Relaxed structures: Al0.75Ga0.25N/In0.25Al0.75N on In0.25Al0.75N(0001)

Each layer is strained to the substrate's lattice, and an alloy is one quasirandom cell.

Bulk Al0.75Ga0.25N, strained in its (0001) plane (12 Al, 4 Ga and 16 N atoms), relaxed in r2SCAN+rVV10:
32
Lattice="6.424 0 0 -3.212 5.5633 0 0 0 9.8988" pbc="T T T"
N 1.609 0.929 0.698
N 4.815 0.932 0.708
N -0.003 3.706 0.655
N 3.215 3.703 0.651
Al 0.002 1.856 1.219
Al 3.21 1.859 1.229
Al -1.609 4.634 1.207
Al 1.608 4.631 1.203
N 0.003 1.814 3.114
N 3.209 1.856 3.133
N -1.642 4.657 3.103
N 1.642 4.653 3.107
Al 1.606 0.925 3.678
Al 4.818 0.928 3.668
Ga -0.002 3.71 3.674
Al 3.215 3.709 3.671
N 1.606 0.923 5.592
N 4.819 0.964 5.573
N -0.035 3.692 5.627
N 3.249 3.692 5.57
Al 0.001 1.85 6.143
Al 3.212 1.857 6.129
Al -1.612 4.637 6.155
Ga 1.612 4.636 6.157
N 0 1.893 8.043
N 3.212 1.897 8.031
N -1.609 4.596 8.064
N 1.608 4.597 8.121
Ga 1.608 0.929 8.632
Ga 4.815 0.936 8.643
Al -0.006 3.707 8.641
Al 3.217 3.705 8.643

A superlattice of the two layers (37 Al, 5 Ga, 6 In and 48 N atoms), relaxed in r2SCAN:
96
Lattice="6.424 0 0 -3.212 5.5633 0 0 0 30.3728" pbc="T T T"
N 1.614 0.902 0.595
N 4.792 0.901 0.592
N 3.202 3.7 0.557
N -0.008 3.702 0.809
Al -0.008 1.813 1.175
Al 3.203 1.844 1.162
Al -1.635 4.632 1.205
Al 1.617 4.631 1.209
N -0.005 1.783 3.076
N 3.204 1.848 3.08
N -1.666 4.655 3.091
N 1.652 4.652 3.098
Ga -0.01 3.694 3.624
Al 1.6 0.918 3.663
Al 4.812 0.921 3.656
Al 3.209 3.696 3.666
N 1.605 0.921 5.573
N 4.813 0.962 5.556
N -0.039 3.683 5.588
N 3.245 3.681 5.558
Al -0.002 1.848 6.129
Al 3.209 1.85 6.129
Al -1.61 4.63 6.137
Ga 1.604 4.629 6.139
N 0.001 1.893 8.027
N 3.211 1.893 8.026
N -1.606 4.596 8.046
N 1.606 4.596 8.103
Ga 1.605 0.928 8.633
Ga 4.82 0.936 8.641
Al -0.005 3.705 8.637
Al 3.218 3.707 8.63
N 0 3.708 10.549
N 3.219 3.709 10.529
N 1.609 0.933 10.599
N 4.823 0.936 10.603
Al 0.003 1.863 11.141
Al 3.217 1.872 11.117
Al -1.61 4.632 11.107
Al 1.617 4.632 11.101
N 0.006 1.826 13.049
N 3.22 1.877 13.007
N -1.644 4.654 12.999
N 1.657 4.655 12.996
Al 1.642 0.926 13.563
Al 4.797 0.924 13.571
Ga 0.008 3.747 13.594
Al 3.217 3.71 13.605
N 1.759 0.868 15.439
N 4.689 0.867 15.457
N 3.22 3.71 15.531
N 0.012 3.874 15.547
In 0.017 1.842 16.087
Al 3.218 1.845 16.123
Al -1.604 4.674 16.088
Al 1.626 4.669 16.108
N -1.712 4.739 17.978
N 1.733 4.726 18.018
N 3.215 1.856 18.091
N 0.023 1.733 18.197
Al 3.242 3.748 18.613
Al 1.597 0.911 18.721
Al 4.846 0.936 18.685
In -0.01 3.749 18.741
N 3.375 3.8 20.501
N 4.956 1.001 20.566
N 1.495 0.847 20.664
N -0.115 3.64 20.892
Al 0 1.826 21.349
In 3.222 1.876 21.311
Al -1.625 4.64 21.351
In 1.665 4.644 21.37
N -0.013 1.831 23.331
N -1.645 4.633 23.296
N 3.206 1.866 23.459
N 1.615 4.63 23.509
Al 1.606 0.906 23.918
Al -0.03 3.718 23.909
Al 4.796 0.924 23.969
Al 3.217 3.706 23.998
N 1.725 0.849 25.803
N 4.681 0.868 25.838
N -0.026 3.85 25.827
N 3.213 3.698 25.901
Al 1.6 4.651 26.423
In -0.001 1.84 26.473
Al 3.199 1.836 26.468
Al -1.626 4.652 26.453
N 1.722 4.713 28.334
N 3.198 1.847 28.424
N -1.744 4.717 28.351
N -0.009 1.708 28.592
Al 4.797 0.905 29.046
Al 3.199 3.72 28.986
Al 1.605 0.908 29.057
In -0.008 3.749 29.053

A superlattice of the two layers (35 Al, 6 Ga, 7 In and 48 N atoms), relaxed in r2SCAN:
96
Lattice="6.424 0 0 -3.212 5.5633 0 0 0 30.3728" pbc="T T T"
N -0.02 1.769 0.576
N -1.687 4.648 0.583
N 3.196 1.842 0.794
N 1.632 4.643 0.811
Al 1.572 0.901 1.239
Ga -0.046 3.675 1.194
Al 4.817 0.923 1.281
Al 3.212 3.7 1.287
N 1.584 0.907 3.149
N 4.819 0.964 3.164
N -0.06 3.671 3.16
N 3.252 3.684 3.163
Al -0.007 1.844 3.727
Al 3.201 1.846 3.696
Al -1.616 4.625 3.735
Ga 1.595 4.621 3.71
N -0.002 1.89 5.612
N 3.202 1.887 5.591
N -1.609 4.59 5.629
N 1.598 4.588 5.671
Ga 1.604 0.922 6.203
Ga 4.809 0.927 6.202
Al -0.008 3.702 6.213
Al 3.211 3.699 6.2
N -0.004 3.704 8.111
N 3.213 3.702 8.098
N 1.607 0.925 8.155
N 4.815 0.927 8.155
Al -0.001 1.854 8.677
Al 3.212 1.858 8.675
Al -1.61 4.628 8.666
Al 1.608 4.628 8.662
N 0.003 1.816 10.561
N 3.214 1.857 10.56
N -1.639 4.654 10.554
N 1.644 4.653 10.556
Al 1.616 0.931 11.112
Al 4.814 0.932 11.113
Ga 0.002 3.709 11.136
Al 3.216 3.701 11.12
N 1.624 0.936 13.002
N 4.814 0.975 13.004
N 3.253 3.68 13.009
N -0.026 3.693 13.091
Al 0.015 1.83 13.567
Al 3.212 1.853 13.607
Al -1.618 4.661 13.569
Ga 1.633 4.653 13.598
N 0.023 1.717 15.434
N -1.711 4.726 15.435
N 3.213 1.854 15.54
N 1.732 4.711 15.541
Al 1.581 0.914 16.103
Al 4.863 0.947 16.073
In -0.02 3.696 16.137
Al 3.251 3.737 16.065
N 4.986 1.033 17.946
N 3.386 3.802 17.93
N 1.487 0.863 18.044
N -0.105 3.648 18.285
In 3.23 1.871 18.686
Al -1.614 4.654 18.739
In 1.672 4.669 18.737
Al 0.013 1.844 18.757
N 0 1.843 20.716
N -1.63 4.648 20.672
N 3.221 1.876 20.83
N 1.629 4.645 20.875
Al 1.624 0.918 21.286
Al 4.806 0.933 21.344
Al -0.015 3.735 21.272
Al 3.228 3.718 21.364
N 1.742 0.859 23.157
N 4.692 0.877 23.21
N -0.011 3.867 23.177
N 3.222 3.708 23.267
Al 3.206 1.843 23.833
In 0.019 1.86 23.803
Al -1.606 4.664 23.798
Al 1.605 4.659 23.79
N -1.719 4.728 25.679
N 1.715 4.71 25.703
N 3.198 1.848 25.786
N 0.013 1.725 25.901
Al 3.227 3.736 26.299
Al 1.591 0.901 26.409
Al 4.828 0.923 26.361
In -0.021 3.741 26.441
N 4.935 0.989 28.238
N 3.358 3.784 28.19
N 1.491 0.836 28.336
N -0.129 3.629 28.581
Al -0.011 1.806 29.003
In 3.21 1.861 29.004
Al -1.639 4.635 29.024
In 1.649 4.638 29.048
